Relaxed point defects in SrLaNi8B2 (P6/mmm)

Each is one defect in a periodic cell, named by the atoms that it adds and removes. Nearby atoms may have rearranged, and its site needn't be the most stable one. Unless it was free, the lattice is the bulk crystal's, which may come from another functional.

One interstitial S atom (B12La6Ni48SSr6), relaxed in r2SCAN with the lattice free:
73
Lattice="-0.0186 -8.9005 0 7.7174 -4.4342 0 0 0 13.7035" pbc="T T T"
Ni 2.525 -8.943 1.275
Ni 7.683 -8.902 1.332
Ni 1.23 -6.703 1.324
Ni 3.845 -6.7 1.294
Ni 6.448 -6.678 1.275
Ni 5.155 -4.436 1.324
Ni 1.252 -2.208 1.327
Ni 3.852 -2.224 1.332
Ni 6.396 -11.118 1.359
La 7.607 -13.215 3.4
Ni 2.6 -10.244 3.4
La 5.186 -9.022 3.4
Ni 2.267 -7.814 3.4
Ni 7.538 -7.394 3.4
S 3.615 -6.301 3.4
Ni 0.007 -5.912 3.4
Ni 5.599 -5.89 3.4
La 2.273 -3.976 3.4
Ni 5.082 -2.981 3.4
Ni 6.396 -11.118 5.441
Ni 2.525 -8.943 5.526
Ni 7.683 -8.902 5.468
Ni 1.23 -6.703 5.476
Ni 3.845 -6.699 5.507
Ni 6.448 -6.678 5.526
Ni 5.155 -4.436 5.476
Ni 1.252 -2.208 5.474
Ni 3.852 -2.224 5.468
B 7.686 -10.392 6.848
Sr 2.556 -4.466 6.819
B 5.142 -2.971 6.848
Sr 5.127 -8.92 6.854
B 2.525 -7.442 6.866
B 5.149 -5.928 6.866
Sr 7.702 -4.447 6.857
B 0.004 -2.999 6.873
B 2.561 -1.523 6.873
Ni 6.404 -11.132 8.236
Ni 2.544 -8.925 8.233
Ni 7.705 -8.916 8.238
Ni 1.259 -6.689 8.235
Ni 3.839 -6.689 8.203
Ni 6.423 -6.686 8.233
Ni 5.129 -4.455 8.235
Ni 3.853 -2.25 8.238
Ni 1.279 -2.254 8.254
Ni 7.694 -10.395 10.252
La 5.122 -8.91 10.252
Ni 2.569 -7.438 10.252
Ni 7.685 -7.444 10.252
Ni 5.123 -5.963 10.252
La 2.563 -4.478 10.252
La 7.714 -4.467 10.252
Ni 5.14 -2.979 10.252
Ni 2.589 -1.496 10.252
Ni 1.279 -2.254 12.25
Ni 6.404 -11.132 12.268
Ni 2.544 -8.925 12.271
Ni 7.705 -8.916 12.266
Ni 1.259 -6.689 12.269
Ni 3.839 -6.689 12.301
Ni 6.423 -6.686 12.271
Ni 5.129 -4.455 12.269
Ni 3.853 -2.25 12.266
Sr 5.127 -8.92 13.65
B 2.525 -7.442 13.638
B 5.149 -5.928 13.638
Sr 7.702 -4.447 13.647
B 0.004 -2.999 13.631
B 2.561 -1.523 13.631
B 7.686 -10.392 13.656
Sr 2.556 -4.466 13.685
B 5.142 -2.971 13.656
